Relaxed structures: Fd-3m Ti2C(100) on Fm-3m MgO(100)

2 cells of Ti2C(100) on 9 of MgO(100), with [010] along [011]; the film is strained by +3.1% and +3.1% in the plane and −4.5% along its normal. The learned potential PET-MAD placed the film on the substrate, for up to three pairs of terminations. DFT then relaxed up to 6 Å on each side of the interface, with the rest of the substrate held and the rest of the film rigid, and the same atoms of each slab alone.

The interface (24 C, 81 Mg, 81 O and 48 Ti atoms), relaxed in r2SCAN+rVV10:
234
Lattice="8.8772 0 0 0 8.8772 0 0 0 43.2" pbc="T T F"
Mg 2.956 0 6.801
Mg 5.915 0 6.801
Mg 8.875 0 6.801
O 1.477 1.479 6.785
O 4.436 1.479 6.785
O 7.396 1.479 6.785
Mg 2.956 2.959 6.801
Mg 5.915 2.959 6.801
Mg 8.875 2.959 6.801
O 1.477 4.438 6.785
O 4.436 4.438 6.785
O 7.396 4.438 6.785
Mg 2.956 5.918 6.801
Mg 5.915 5.918 6.801
Mg 8.875 5.918 6.801
O 1.477 7.397 6.785
O 4.436 7.397 6.785
O 7.396 7.397 6.785
O 2.956 -0.001 8.908
O 5.915 -0.001 8.908
O 8.874 -0.001 8.908
Mg 1.477 1.479 8.889
Mg 4.436 1.479 8.889
Mg 7.395 1.479 8.889
O 2.956 2.958 8.908
O 5.915 2.958 8.908
O 8.874 2.958 8.908
Mg 1.477 4.439 8.889
Mg 4.436 4.439 8.889
Mg 7.395 4.439 8.889
O 2.956 5.918 8.908
O 5.915 5.918 8.908
O 8.874 5.918 8.908
Mg 1.477 7.397 8.889
Mg 4.436 7.397 8.889
Mg 7.395 7.397 8.889
Mg 2.957 0 10.984
Mg 5.916 0 10.984
Mg 8.875 0 10.984
O 1.478 1.479 11.001
O 4.437 1.479 11.001
O 7.396 1.479 11.001
Mg 2.957 2.959 10.984
Mg 5.916 2.959 10.984
Mg 8.875 2.959 10.984
O 1.478 4.438 11.001
O 4.437 4.438 11.001
O 7.396 4.438 11.001
Mg 2.957 5.918 10.984
Mg 5.916 5.918 10.984
Mg 8.875 5.918 10.984
O 1.478 7.397 11.001
O 4.437 7.397 11.001
O 7.396 7.397 11.001
O 0 0 13.084
O 2.959 0 13.084
O 5.918 0 13.084
Mg 1.48 1.48 13.084
Mg 4.439 1.48 13.084
Mg 7.398 1.48 13.084
O 0 2.959 13.084
O 2.959 2.959 13.084
O 5.918 2.959 13.084
Mg 1.48 4.439 13.084
Mg 4.439 4.439 13.084
Mg 7.398 4.439 13.084
O 0 5.918 13.084
O 2.959 5.918 13.084
O 5.918 5.918 13.084
Mg 1.48 7.398 13.084
Mg 4.439 7.398 13.084
Mg 7.398 7.398 13.084
Mg 0 0 15.176
Mg 2.959 0 15.176
Mg 5.918 0 15.176
O 1.48 1.48 15.176
O 4.439 1.48 15.176
O 7.398 1.48 15.176
Mg 0 2.959 15.176
Mg 2.959 2.959 15.176
Mg 5.918 2.959 15.176
O 1.48 4.439 15.176
O 4.439 4.439 15.176
O 7.398 4.439 15.176
Mg 0 5.918 15.176
Mg 2.959 5.918 15.176
Mg 5.918 5.918 15.176
O 1.48 7.398 15.176
O 4.439 7.398 15.176
O 7.398 7.398 15.176
O 0 0 17.268
O 2.959 0 17.268
O 5.918 0 17.268
Mg 1.48 1.48 17.268
Mg 4.439 1.48 17.268
Mg 7.398 1.48 17.268
O 0 2.959 17.268
O 2.959 2.959 17.268
O 5.918 2.959 17.268
Mg 1.48 4.439 17.268
Mg 4.439 4.439 17.268
Mg 7.398 4.439 17.268
O 0 5.918 17.268
O 2.959 5.918 17.268
O 5.918 5.918 17.268
Mg 1.48 7.398 17.268
Mg 4.439 7.398 17.268
Mg 7.398 7.398 17.268
O 1.485 7.403 19.35
Mg 2.97 0.011 19.36
Mg 5.927 0.006 19.371
Mg 8.875 0.008 19.362
O 1.484 1.482 19.371
O 4.442 1.483 19.371
O 7.406 1.483 19.372
Mg 0.004 2.967 19.371
Mg 2.965 2.969 19.371
Mg 5.923 2.964 19.375
O 1.483 4.449 19.374
O 4.442 4.447 19.372
O 7.405 4.447 19.372
Mg 0.001 5.919 19.364
Mg 2.967 5.917 19.362
Mg 5.925 5.922 19.371
O 4.441 7.403 19.371
O 7.408 7.401 19.374
Mg 1.496 7.415 21.372
O 5.94 0.027 21.46
Mg 1.484 1.507 21.47
Mg 4.443 1.485 21.467
Mg 7.421 1.493 21.48
O 2.985 2.982 21.46
O 5.919 2.96 21.482
O 8.874 2.975 21.455
Mg 1.48 4.433 21.492
Mg 7.406 4.449 21.478
Mg 4.452 4.462 21.481
O 2.934 5.946 21.489
O 5.932 5.917 21.454
O 0.042 5.96 21.507
Mg 4.466 7.402 21.471
Mg 7.391 7.398 21.492
O 0.027 8.853 21.488
O 2.95 8.868 21.479
O 1.49 1.519 23.476
O 7.41 4.452 23.529
O 4.478 7.409 23.48
Mg 0.025 0.031 23.566
Mg 3.006 0.047 23.601
Mg 5.926 0.026 23.559
O 4.449 1.491 23.609
O 7.431 1.466 23.621
Mg 2.984 2.967 23.562
Mg 5.929 2.97 23.554
O 1.495 4.446 23.609
O 4.424 4.472 23.617
Mg 2.987 5.944 23.565
Mg 8.87 5.912 23.589
O 7.405 7.414 23.606
Mg 8.856 2.983 23.66
Mg 5.941 5.898 23.666
O 1.518 7.441 24.034
Ti 1.77 7.709 26.095
C 1.675 0.912 26.302
C 8.311 3.193 26.311
C 6.126 5.378 26.311
C 3.846 7.62 26.304
Ti 8.368 1.105 26.414
Ti 1.548 3.082 26.426
Ti 4.037 5.436 26.42
Ti 6.012 7.491 26.428
Ti 3.799 0.867 26.551
Ti 8.178 5.245 26.626
Ti 6.223 3.291 26.719
Ti 6.211 0.852 28.426
C 8.347 0.946 28.449
Ti 1.585 1.02 28.441
Ti 3.785 3.278 28.427
Ti 1.756 5.296 28.408
Ti 3.952 7.531 28.443
Ti 8.229 7.701 28.407
C 1.667 3.149 28.461
Ti 8.421 3.086 28.49
C 3.879 5.414 28.452
Ti 6.02 5.487 28.491
C 6.082 7.611 28.462
Ti 8.239 0.852 30.523
C 6.111 0.955 30.503
Ti 3.984 1.052 30.467
Ti 6.006 3.073 30.468
C 3.887 3.178 30.503
Ti 1.764 3.269 30.528
Ti 3.784 5.305 30.524
C 1.667 5.393 30.497
Ti 8.429 5.496 30.471
Ti 1.566 7.511 30.484
C 8.325 7.612 30.497
Ti 6.202 7.709 30.529
Ti 1.763 0.857 32.491
C 3.89 0.956 32.549
Ti 8.23 3.271 32.491
Ti 6.202 5.295 32.491
C 8.328 5.394 32.549
Ti 3.791 7.709 32.491
Ti 6.009 1.052 32.587
Ti 3.983 3.076 32.587
C 6.106 3.17 32.55
Ti 1.57 5.49 32.587
Ti 8.421 7.515 32.587
C 1.667 7.608 32.55
Ti 8.414 1.044 34.482
Ti 1.578 3.086 34.484
Ti 3.976 5.482 34.482
Ti 6.017 7.524 34.484
Ti 3.787 0.854 34.615
C 1.657 0.963 34.559
C 8.336 3.163 34.559
Ti 6.204 3.272 34.616
Ti 8.225 5.293 34.615
C 6.096 5.402 34.559
C 3.897 7.601 34.559
Ti 1.765 7.711 34.616
Ti 6.219 0.84 36.372
Ti 3.775 3.288 36.37
Ti 1.781 5.279 36.372
Ti 8.214 7.726 36.37
Ti 1.56 1.06 36.585
Ti 8.431 3.066 36.584
Ti 5.998 5.499 36.585
Ti 3.993 7.505 36.584
C 8.319 0.945 36.676
C 1.675 3.179 36.675
C 3.88 5.384 36.676
C 6.114 7.618 36.675

The strained slab of Fd-3m Ti2C(100) alone (24 C and 48 Ti atoms), relaxed in r2SCAN+rVV10:
72
Lattice="8.8772 0 0 0 8.8772 0 0 0 24" pbc="T T F"
C 1.784 1.051 6.776
C 8.409 3.304 6.776
C 6.223 5.489 6.776
C 3.97 7.742 6.776
Ti 8.533 1.175 6.883
Ti 1.66 3.179 6.883
Ti 4.094 5.614 6.883
Ti 6.098 7.618 6.883
Ti 3.867 0.948 7.028
Ti 6.326 3.407 7.028
Ti 8.305 5.386 7.028
Ti 1.887 7.846 7.028
Ti 6.305 0.969 8.879
Ti 1.685 1.15 8.933
C 8.435 1.077 8.919
Ti 8.508 3.204 8.933
C 1.758 3.277 8.918
Ti 3.888 3.386 8.879
Ti 1.866 5.407 8.879
C 3.996 5.515 8.919
Ti 6.123 5.588 8.933
Ti 4.069 7.643 8.933
C 6.197 7.716 8.918
Ti 8.326 7.824 8.879
Ti 4.088 1.169 10.933
Ti 6.104 3.185 10.934
Ti 8.527 5.608 10.933
Ti 1.665 7.624 10.934
Ti 8.33 0.972 10.991
C 6.207 1.066 10.96
C 3.985 3.288 10.96
Ti 1.863 3.382 10.991
Ti 3.891 5.411 10.991
C 1.769 5.505 10.96
C 8.424 7.727 10.96
Ti 6.301 7.821 10.991
Ti 1.863 0.97 12.951
C 3.99 1.069 13.009
Ti 6.109 1.165 13.046
Ti 4.082 3.19 13.047
C 6.206 3.283 13.01
Ti 8.33 3.384 12.951
Ti 6.301 5.409 12.951
C 8.428 5.508 13.009
Ti 1.67 5.604 13.046
Ti 8.521 7.628 13.047
C 1.767 7.722 13.01
Ti 3.891 7.822 12.951
Ti 8.514 1.157 14.942
Ti 1.678 3.199 14.944
Ti 4.075 5.596 14.942
Ti 6.117 7.638 14.944
C 1.757 1.076 15.019
C 8.436 3.276 15.019
C 6.195 5.515 15.019
C 3.997 7.715 15.019
Ti 3.887 0.967 15.075
Ti 6.304 3.385 15.076
Ti 8.325 5.406 15.075
Ti 1.865 7.824 15.076
Ti 6.319 0.954 16.832
Ti 3.875 3.401 16.83
Ti 1.88 5.392 16.832
Ti 8.314 7.839 16.83
Ti 1.659 1.174 17.045
Ti 8.531 3.179 17.044
Ti 6.098 5.612 17.045
Ti 4.092 7.618 17.044
C 8.418 1.058 17.136
C 1.775 3.293 17.134
C 3.98 5.497 17.136
C 6.213 7.731 17.134
